Relaxed structures from a DFT study of an O vacancy in a stack of orthorhombic Hf0.5Zr0.5O2 between TiN(111) electrodes

They can include metastable forms and reference structures, such as a clean host or a free molecule. Learned potentials proposed many of the starting structures, and made any amorphous part.

A periodic cell (Hf36N60O143Ti80Zr36, net moment 0.8 μB), relaxed in r2SCAN:
355
Lattice="15.1531 0 0 0 10.5307 0 -2.4378 1.1262 24.9902" pbc="T T T"
Ti 8.705 0.136 0.016
Ti 5.621 0.163 0.005
Ti 1.076 2.744 0.045
Ti 4.066 2.841 0.024
Ti 1.075 8.021 0.045
Ti 4.077 8.108 0.018
Ti 2.639 0.164 0.086
Ti 2.628 5.425 0.073
N 10.193 6.289 0.997
N 1.089 1.014 1.147
N 10.218 1.021 1.08
N 13.229 1.05 1.091
N 4.123 1.074 1.133
N 7.144 1.076 1.068
N 2.576 3.668 1.143
N 5.617 3.717 1.088
N 8.666 3.68 1.062
N 11.699 3.663 1.058
N 14.719 3.662 1.098
N 1.086 6.282 1.141
N 4.115 6.336 1.128
N 7.147 6.337 1.071
N 13.209 6.287 1.066
N 8.664 8.927 1.076
N 11.714 8.913 1.09
N 14.729 8.932 1.124
N 5.625 8.975 1.108
N 2.579 8.933 1.152
Ti 10.192 4.569 2.236
Ti 8.667 7.183 2.23
Ti 2.593 1.941 2.341
Ti 8.663 1.924 2.268
Ti 11.71 1.926 2.264
Ti 14.722 1.911 2.324
Ti 5.625 1.95 2.283
Ti 13.219 4.534 2.269
Ti 1.089 4.55 2.33
Ti 4.116 4.566 2.329
Ti 7.154 4.552 2.264
Ti 2.592 7.198 2.343
Ti 5.631 7.22 2.272
Ti 11.71 7.184 2.256
Ti 14.724 7.173 2.327
Ti 1.078 9.823 2.336
Ti 4.128 9.829 2.331
Ti 7.154 9.818 2.275
Ti 10.19 9.824 2.305
Ti 13.218 9.794 2.294
N 5.639 0.191 3.522
N 8.683 0.173 3.508
N 11.709 0.166 3.529
N 7.16 2.809 3.505
N 10.195 2.8 3.506
N 13.21 2.8 3.539
N 5.636 5.449 3.517
N 8.685 5.435 3.489
N 11.701 5.427 3.505
N 7.166 8.069 3.506
N 10.197 8.053 3.506
N 13.207 8.056 3.546
N 2.595 0.164 3.577
N 14.72 0.168 3.569
N 1.078 2.798 3.579
N 4.112 2.804 3.562
N 2.595 5.427 3.577
N 14.718 5.427 3.558
N 1.077 8.062 3.579
N 4.114 8.062 3.558
Ti 7.175 1.023 4.72
Ti 8.689 3.684 4.712
Ti 7.16 6.303 4.708
Ti 10.189 6.328 4.741
Ti 8.682 8.947 4.723
Ti 1.094 1.038 4.846
Ti 4.111 1.042 4.796
Ti 13.189 1.023 4.801
Ti 10.193 1.059 4.755
Ti -0.434 3.684 4.788
Ti 2.614 3.687 4.83
Ti 5.632 3.67 4.763
Ti 11.693 3.682 4.778
Ti 1.1 6.303 4.839
Ti 4.112 6.297 4.805
Ti 13.184 6.288 4.785
Ti 2.614 8.943 4.826
Ti 5.646 8.946 4.762
Ti 11.693 8.941 4.793
Ti -0.434 8.95 4.799
N 5.685 1.937 5.942
N 8.687 1.914 5.93
N 10.191 4.534 5.934
N 7.176 4.569 5.876
N 5.655 7.199 5.938
N 8.68 7.175 5.928
N 10.179 9.805 5.938
N 7.168 9.859 5.911
N -0.451 1.917 6.009
N 2.623 1.893 6.02
N 11.704 1.95 5.967
N 4.143 4.534 6.001
N 1.087 4.56 6.01
N 13.166 4.587 6
N -0.456 7.183 5.998
N 2.613 7.159 6.003
N 11.695 7.21 5.966
N 1.075 9.823 6.012
N 4.144 9.807 5.965
N 13.156 9.853 6.01
Ti 7.217 2.859 7.017
Ti 5.718 5.422 7.012
Ti 8.672 5.387 7.045
Ti 7.183 8.11 6.992
Ti 5.635 10.731 7.027
Ti 1.08 2.813 7.149
Ti 4.201 2.784 7.15
Ti 10.202 2.758 7.117
Ti 13.237 2.864 7.102
Ti -0.479 5.42 7.12
Ti 11.618 5.495 7.086
Ti 10.197 8.033 7.116
Ti 4.184 8.087 7.118
Ti 13.224 8.125 7.096
Ti -0.505 10.682 7.135
Ti 8.681 10.68 7.054
Ti 11.602 10.769 7.106
Ti 2.638 5.374 7.18
Ti 1.069 8.076 7.151
Ti 2.661 10.616 7.179
O 5.811 9.008 8.136
O 5.837 3.676 8.195
O 7.155 6.351 8.164
O 1.202 1.108 8.358
O 8.702 3.622 8.436
O 1.142 6.396 8.374
O 4.231 0.93 8.488
O 9.92 1.022 8.492
O -0.571 3.518 8.452
O 9.948 6.269 8.464
O -0.596 8.773 8.45
O 8.696 8.823 8.46
Zr 2.677 2.265 9.553
Zr 10.462 4.484 9.576
Zr 0.733 4.724 9.588
Zr 2.616 7.548 9.577
Zr 10.457 9.765 9.575
Zr 0.708 9.986 9.585
Zr 8.097 1.857 9.731
Zr 13.127 1.735 9.829
Zr 4.936 4.434 9.847
Zr 13.105 7.039 9.831
Zr 8.102 7.115 9.778
Zr 4.833 9.657 9.79
O 6.669 0.599 10.617
O 6.651 3.179 10.728
O 11.745 3.207 10.702
O 6.66 5.845 10.706
O 6.617 8.444 10.706
O 11.72 8.476 10.713
O 11.716 0.571 10.817
O 11.712 5.838 10.806
O 1.782 0.724 11.009
O 1.389 3.28 10.985
O -0.809 5.57 11.034
O 1.77 5.984 11.04
O 1.324 8.562 11.03
O 9.182 0.511 11.087
O 9.21 3.134 11.117
O 9.179 5.781 11.076
O -0.807 10.82 11.075
O 4.016 2.914 11.155
O 9.18 8.385 11.175
O 3.957 8.167 11.251
O -1.102 2.812 11.444
O 14.005 8.059 11.488
O 4.393 5.433 11.648
O 4.387 10.71 11.596
Hf 7.745 9.752 11.94
Hf 5.541 1.806 12.008
Hf 10.582 1.851 12.048
Hf 12.917 4.422 12.035
Hf 7.76 4.479 11.969
Hf 5.518 7.088 12.028
Hf 10.591 7.115 12.065
Hf 12.904 9.693 12.059
Hf 0.492 1.797 12.212
Hf 2.713 4.453 12.183
Hf 0.478 7.068 12.229
Hf 2.712 9.71 12.168
O 6.904 0.671 13.241
O 11.908 0.63 13.317
O 6.475 3.305 13.263
O 11.533 3.273 13.284
O 6.907 5.939 13.274
O 11.915 5.893 13.305
O 11.523 8.539 13.297
O 6.471 8.576 13.259
O 1.447 3.169 13.48
O 1.78 5.8 13.511
O 1.442 8.435 13.502
O 1.779 11.072 13.497
O 8.873 4.002 13.74
O 9.537 1.371 13.792
O 9.54 6.632 13.796
O 8.856 9.278 13.756
O -0.596 1.286 13.923
O 4.546 1.414 13.907
O -1.238 3.984 13.859
O 3.793 3.961 13.936
O -0.597 6.549 13.94
O 4.548 6.687 13.936
O 3.788 9.238 13.947
O -1.245 9.254 13.881
Zr 12.91 2.218 14.621
Zr 7.852 2.25 14.566
Zr 10.525 4.849 14.595
Zr 5.473 4.88 14.569
Zr 7.85 7.521 14.567
Zr 12.911 7.49 14.626
Zr 5.47 10.139 14.564
Zr 10.509 10.119 14.601
Zr 2.858 2.177 14.738
Zr 2.852 7.447 14.749
Zr 0.405 4.798 14.775
Zr 0.414 10.069 14.767
O 6.886 0.856 15.852
O 11.902 0.862 15.901
O 6.502 3.499 15.853
O 11.545 3.493 15.873
O 6.889 6.121 15.868
O 11.904 6.122 15.887
O 6.502 8.764 15.852
O 11.542 8.759 15.877
O 1.785 0.871 16.019
O 1.459 3.495 16.043
O 1.784 6.139 16.03
O 1.451 8.763 16.053
O 8.903 2.835 16.327
O 8.901 8.095 16.342
O -1.195 2.821 16.396
O 4.462 5.445 16.364
O 9.519 5.449 16.373
O -1.207 8.082 16.414
O 4.464 10.713 16.365
O 9.512 10.717 16.38
O 3.854 2.821 16.46
O -0.601 5.454 16.504
O 3.852 8.09 16.467
O -0.601 10.72 16.501
Hf 5.535 1.904 17.111
Hf 10.539 1.918 17.138
Hf 7.85 4.536 17.127
Hf 5.532 7.17 17.118
Hf 10.551 7.179 17.125
Hf 7.847 9.8 17.137
Hf 12.879 4.53 17.175
Hf 2.835 4.556 17.229
Hf 2.833 9.817 17.229
Hf 12.881 9.799 17.177
Hf 0.443 1.911 17.268
Hf 0.439 7.176 17.281
O 6.53 3.237 18.424
O 11.548 3.264 18.428
O 6.857 5.877 18.448
O 11.897 5.914 18.444
O 6.519 8.511 18.426
O 11.532 8.54 18.428
O 6.856 11.155 18.438
O 1.77 5.826 18.537
O 1.776 11.098 18.526
O 11.879 11.168 18.462
O 1.472 3.2 18.599
O 1.473 8.467 18.605
O 4.466 1.357 18.791
O 4.461 6.62 18.785
O 9.499 1.412 18.876
O -1.224 3.991 18.908
O 3.869 3.974 18.925
O 8.867 4.012 18.883
O 9.527 6.652 18.876
O 3.859 9.242 18.934
O -1.235 9.257 18.918
O 8.871 9.282 18.895
O -0.594 1.361 19.014
O -0.596 6.631 19.024
Zr 12.896 2.267 19.727
Zr 5.488 4.869 19.699
Zr 10.477 4.917 19.711
Zr 7.898 7.472 19.732
Zr 12.869 7.521 19.72
Zr 5.478 10.155 19.68
Zr 10.49 10.175 19.708
Zr 2.911 2.178 19.777
Zr 7.884 2.27 19.755
Zr 0.405 4.825 19.801
Zr 2.927 7.441 19.787
Zr 0.413 10.088 19.792
O 1.74 0.969 21.048
O 6.522 3.606 21.044
O 11.47 8.855 21.04
O 11.474 3.574 21.051
O 4.24 5.806 21.122
O 1.736 6.229 21.065
O 6.825 6.199 21.135
O 11.827 6.199 21.064
O 6.454 8.825 21.081
O 4.219 11.053 21.129
O 6.772 11.47 21.09
O 11.933 11.47 21.106
O 1.444 3.609 21.252
O 8.964 8.226 21.342
O 1.421 8.873 21.258
O -1.222 3 21.41
O 3.928 3.129 21.413
O 8.967 3.072 21.427
O -1.24 8.252 21.41
O 3.888 8.361 21.443
O 9.421 10.983 21.354
O -0.72 5.558 21.479
O -0.671 10.807 21.495
Hf 8.047 4.774 22.119
Hf 7.924 9.834 22.117
Hf 0.318 1.96 22.176
Hf 5.372 2.01 22.195
Hf 2.882 4.768 22.244
Hf 0.298 7.211 22.187
Hf 5.376 7.259 22.236
Hf 12.845 9.9 22.25
Hf 2.866 9.993 22.237
Hf 10.535 2.05 22.275
Hf 12.803 4.663 22.281
Hf 10.492 7.299 22.309
O 12.192 3.034 23.614
O 11.095 5.632 23.556
O 4.586 5.69 23.617
O 12.22 8.321 23.619
O 10.947 10.967 23.634
O 4.693 11.089 23.645
O 6.223 2.988 23.745
O 1.621 5.752 23.668
O 1.615 11.03 23.661
O 7.726 11.005 23.767
O 0.187 3.045 23.864
O 0.194 8.328 23.861
Ti 10.76 3.932 24.913
Ti 4.701 4.008 24.935
Ti 9.269 6.486 24.883
Ti 6.173 6.563 24.935
Ti 10.813 9.194 24.933
Ti 4.656 9.268 24.932
Ti 9.308 1.21 24.987
Ti 12.303 1.288 24.971
Ti 7.691 3.892 24.967
Ti 3.199 6.586 24.974
Ti 12.313 6.568 24.952
Ti 7.766 9.213 24.984

A periodic cell (Hf36N60O143Ti80Zr36, net moment 1.7 μB), relaxed in r2SCAN:
355
Lattice="15.1531 0 0 0 10.5307 0 -2.4378 1.1262 24.9902" pbc="T T T"
Ti 8.703 0.13 0.012
Ti 5.619 0.157 0.001
Ti 1.075 2.737 0.041
Ti 4.064 2.835 0.02
Ti 1.074 8.015 0.042
Ti 4.076 8.102 0.015
Ti 2.638 0.157 0.082
Ti 2.627 5.418 0.069
N 10.192 6.281 0.993
N 1.088 1.008 1.144
N 10.217 1.015 1.075
N 13.229 1.043 1.087
N 4.122 1.067 1.13
N 7.143 1.069 1.065
N 2.574 3.661 1.139
N 5.615 3.71 1.084
N 8.666 3.675 1.055
N 11.698 3.656 1.053
N 14.718 3.656 1.094
N 1.085 6.275 1.137
N 4.113 6.329 1.125
N 7.145 6.332 1.066
N 13.209 6.282 1.062
N 2.579 8.927 1.149
N 8.663 8.92 1.071
N 11.713 8.907 1.085
N 14.728 8.926 1.121
N 5.624 8.969 1.104
Ti 10.191 4.561 2.232
Ti 8.666 7.177 2.226
Ti 2.592 1.934 2.338
Ti 5.624 1.944 2.279
Ti 8.661 1.917 2.264
Ti 11.709 1.92 2.259
Ti 14.721 1.905 2.32
Ti 1.088 4.544 2.326
Ti 7.154 4.546 2.258
Ti 13.217 4.528 2.264
Ti 4.114 4.559 2.326
Ti 2.591 7.191 2.339
Ti 5.629 7.213 2.268
Ti 11.71 7.178 2.25
Ti 14.723 7.167 2.324
Ti 1.077 9.817 2.332
Ti 4.127 9.822 2.328
Ti 7.154 9.812 2.27
Ti 10.189 9.817 2.3
Ti 13.218 9.788 2.289
N 5.638 0.185 3.518
N 8.683 0.167 3.503
N 11.708 0.159 3.524
N 7.16 2.803 3.5
N 10.194 2.794 3.501
N 13.209 2.794 3.535
N 5.635 5.442 3.513
N 8.684 5.429 3.483
N 11.7 5.42 3.5
N 10.196 8.047 3.501
N 7.165 8.062 3.501
N 13.205 8.05 3.542
N 14.719 0.161 3.565
N 1.077 2.792 3.575
N 4.11 2.797 3.559
N 2.593 5.421 3.574
N 14.717 5.421 3.554
N 1.076 8.055 3.575
N 4.113 8.056 3.555
N 2.594 10.688 3.574
Ti 7.174 1.016 4.716
Ti 8.688 3.679 4.707
Ti 7.159 6.296 4.703
Ti 10.188 6.323 4.735
Ti 8.681 8.941 4.719
Ti 1.093 1.032 4.843
Ti 4.109 1.036 4.792
Ti 13.188 1.017 4.796
Ti 10.193 1.054 4.75
Ti -0.435 3.678 4.784
Ti 2.613 3.681 4.827
Ti 5.631 3.663 4.759
Ti 11.692 3.675 4.773
Ti 1.099 6.296 4.835
Ti 4.111 6.291 4.802
Ti 13.183 6.281 4.78
Ti -0.435 8.944 4.795
Ti 2.612 8.937 4.823
Ti 5.646 8.94 4.758
Ti 11.692 8.935 4.788
N 5.684 1.93 5.938
N 8.686 1.908 5.926
N 10.19 4.528 5.929
N 7.175 4.563 5.871
N 5.654 7.192 5.934
N 8.68 7.169 5.924
N 10.178 9.799 5.933
N 7.167 9.853 5.907
N -0.452 1.911 6.005
N 2.622 1.886 6.017
N 11.703 1.944 5.963
N 4.142 4.528 5.998
N 1.085 4.554 6.006
N 13.165 4.581 5.996
N -0.457 7.176 5.993
N 2.612 7.152 6
N 11.694 7.204 5.961
N 1.074 9.817 6.008
N 4.143 9.801 5.961
N 13.155 9.847 6.005
Ti 7.216 2.853 7.012
Ti 5.718 5.415 7.007
Ti 8.671 5.38 7.041
Ti 7.183 8.104 6.987
Ti 5.635 10.724 7.023
Ti 1.079 2.807 7.146
Ti 4.2 2.777 7.146
Ti 10.202 2.752 7.113
Ti 13.235 2.858 7.097
Ti -0.48 5.414 7.115
Ti 11.616 5.489 7.081
Ti 10.197 8.027 7.113
Ti 1.067 8.069 7.148
Ti 4.183 8.081 7.115
Ti 13.222 8.119 7.091
Ti -0.507 10.676 7.131
Ti 8.681 10.672 7.05
Ti 11.6 10.763 7.101
Ti 2.637 5.367 7.178
Ti 2.659 10.607 7.177
O 5.81 9.001 8.132
O 5.837 3.669 8.19
O 7.155 6.345 8.16
O 1.2 1.102 8.355
O -0.574 3.511 8.45
O 8.701 3.617 8.432
O 1.138 6.39 8.372
O -0.6 8.764 8.45
O 4.231 0.924 8.485
O 9.921 1.018 8.486
O 9.949 6.264 8.458
O 8.694 8.819 8.455
Zr 2.677 2.258 9.548
Zr 10.461 4.481 9.572
Zr 0.732 4.718 9.585
Zr 2.616 7.543 9.573
Zr 10.456 9.761 9.571
Zr 0.706 9.979 9.581
Zr 8.097 1.853 9.726
Zr 13.128 1.735 9.824
Zr 4.938 4.431 9.842
Zr 13.106 7.04 9.826
Zr 8.102 7.111 9.772
Zr 4.834 9.654 9.786
O 6.67 0.596 10.613
O 6.652 3.175 10.723
O 11.747 3.206 10.697
O 6.659 5.841 10.701
O 6.618 8.44 10.702
O 11.723 8.475 10.708
O 11.716 0.57 10.81
O 11.713 5.837 10.799
O 1.781 0.719 11.005
O 1.393 3.276 10.981
O -0.809 5.57 11.028
O 1.769 5.979 11.035
O 1.326 8.558 11.026
O 9.182 0.508 11.082
O 4.017 2.912 11.148
O 9.211 3.131 11.111
O 9.18 5.778 11.07
O -0.807 10.819 11.07
O 3.957 8.165 11.247
O 9.181 8.382 11.169
O -1.099 2.812 11.438
O 14.007 8.059 11.483
O 4.391 5.431 11.641
O 4.385 10.708 11.589
Hf 7.745 9.748 11.935
Hf 5.541 1.802 12.003
Hf 10.582 1.848 12.043
Hf 12.917 4.42 12.03
Hf 7.761 4.476 11.964
Hf 5.519 7.085 12.023
Hf 10.592 7.112 12.059
Hf 12.904 9.691 12.055
Hf 0.492 1.794 12.208
Hf 2.714 4.449 12.18
Hf 0.478 7.064 12.225
Hf 2.712 9.706 12.164
O 6.904 0.668 13.236
O 11.908 0.628 13.312
O 6.476 3.301 13.259
O 11.534 3.271 13.278
O 6.908 5.936 13.269
O 11.916 5.891 13.299
O 11.524 8.537 13.292
O 6.472 8.573 13.254
O 1.448 3.166 13.476
O 1.781 5.797 13.507
O 1.442 8.431 13.498
O 1.78 11.069 13.493
O 8.873 3.999 13.735
O 9.538 1.369 13.786
O 9.541 6.629 13.79
O 8.856 9.275 13.75
O -0.596 1.283 13.918
O 4.546 1.411 13.902
O -1.237 3.981 13.853
O 3.794 3.957 13.931
O -0.597 6.545 13.934
O 4.548 6.684 13.931
O 3.788 9.235 13.943
O -1.245 9.252 13.877
Zr 7.853 2.247 14.562
Zr 12.91 2.216 14.617
Zr 10.526 4.847 14.59
Zr 5.473 4.877 14.565
Zr 7.85 7.518 14.563
Zr 12.912 7.487 14.622
Zr 5.471 10.136 14.56
Zr 10.51 10.116 14.596
Zr 2.859 2.174 14.735
Zr 2.853 7.444 14.745
Zr 0.405 4.795 14.772
Zr 0.415 10.066 14.763
O 6.886 0.853 15.847
O 6.503 3.496 15.849
O 6.503 8.761 15.847
O 11.903 0.859 15.896
O 11.546 3.49 15.868
O 6.89 6.118 15.862
O 11.904 6.12 15.881
O 11.543 8.756 15.872
O 1.786 0.868 16.015
O 1.46 3.492 16.039
O 1.785 6.136 16.027
O 1.452 8.76 16.049
O 8.904 2.833 16.323
O 8.901 8.092 16.338
O -1.194 2.819 16.391
O 4.463 5.442 16.36
O 9.52 5.446 16.368
O -1.206 8.079 16.41
O 4.465 10.71 16.362
O 9.513 10.714 16.375
O 3.855 2.818 16.456
O -0.6 5.451 16.5
O 3.852 8.087 16.463
O -0.6 10.718 16.497
Hf 5.537 1.901 17.107
Hf 10.539 1.915 17.133
Hf 7.851 4.534 17.122
Hf 5.532 7.167 17.113
Hf 10.551 7.176 17.12
Hf 7.847 9.798 17.131
Hf 12.879 4.527 17.171
Hf 2.836 4.553 17.226
Hf 2.834 9.814 17.226
Hf 12.881 9.796 17.172
Hf 0.443 1.908 17.265
Hf 0.44 7.173 17.278
O 6.531 3.235 18.419
O 11.548 3.262 18.423
O 6.859 5.876 18.441
O 11.898 5.912 18.439
O 6.518 8.51 18.42
O 11.532 8.537 18.424
O 6.858 11.154 18.433
O 1.77 5.823 18.534
O 1.777 11.095 18.523
O 11.88 11.166 18.458
O 1.472 3.197 18.595
O 1.474 8.464 18.602
O 4.467 1.354 18.788
O 4.463 6.618 18.781
O 9.502 1.411 18.873
O -1.224 3.988 18.904
O 3.869 3.971 18.922
O 8.866 4.012 18.881
O 9.529 6.65 18.872
O 3.859 9.239 18.933
O -1.234 9.254 18.914
O 8.871 9.281 18.889
O -0.592 1.358 19.012
O -0.594 6.628 19.021
Zr 12.896 2.263 19.722
Zr 5.491 4.865 19.692
Zr 10.479 4.914 19.705
Zr 7.898 7.472 19.723
Zr 12.868 7.518 19.715
Zr 5.479 10.154 19.674
Zr 10.491 10.172 19.704
Zr 2.911 2.175 19.772
Zr 7.886 2.27 19.752
Zr 0.405 4.822 19.797
Zr 2.928 7.438 19.784
Zr 0.413 10.084 19.788
O 1.741 0.965 21.045
O 6.521 3.602 21.04
O 11.475 3.571 21.046
O 11.47 8.852 21.036
O 4.245 5.8 21.118
O 1.738 6.225 21.062
O 6.83 6.195 21.125
O 11.826 6.195 21.059
O 6.454 8.82 21.075
O 4.221 11.048 21.125
O 6.774 11.466 21.085
O 11.933 11.468 21.101
O 1.443 3.605 21.248
O 8.965 8.224 21.334
O 1.421 8.869 21.255
O -1.222 2.996 21.406
O 3.926 3.123 21.412
O 8.968 3.073 21.424
O -1.24 8.248 21.406
O 3.887 8.355 21.443
O 9.421 10.982 21.35
O -0.719 5.555 21.475
O -0.671 10.804 21.492
Hf 8.05 4.779 22.117
Hf 7.924 9.83 22.112
Hf 0.319 1.957 22.171
Hf 5.373 2.007 22.189
Hf 2.883 4.765 22.24
Hf 0.299 7.208 22.182
Hf 5.382 7.251 22.23
Hf 12.843 9.896 22.246
Hf 2.868 9.988 22.233
Hf 10.535 2.048 22.27
Hf 12.803 4.66 22.276
Hf 10.487 7.29 22.303
O 12.192 3.029 23.61
O 11.097 5.624 23.551
O 4.573 5.681 23.614
O 12.223 8.317 23.616
O 10.949 10.961 23.628
O 4.691 11.084 23.641
O 6.221 2.982 23.742
O 1.619 5.746 23.665
O 1.614 11.024 23.658
O 7.725 10.999 23.763
O 0.186 3.037 23.86
O 0.193 8.321 23.858
Ti 10.761 3.925 24.91
Ti 4.698 3.999 24.932
Ti 9.269 6.48 24.878
Ti 6.171 6.559 24.925
Ti 12.311 6.564 24.948
Ti 10.813 9.188 24.928
Ti 4.655 9.262 24.929
Ti 9.308 1.204 24.982
Ti 12.303 1.282 24.967
Ti 7.689 3.885 24.962
Ti 3.196 6.58 24.97
Ti 7.765 9.206 24.978
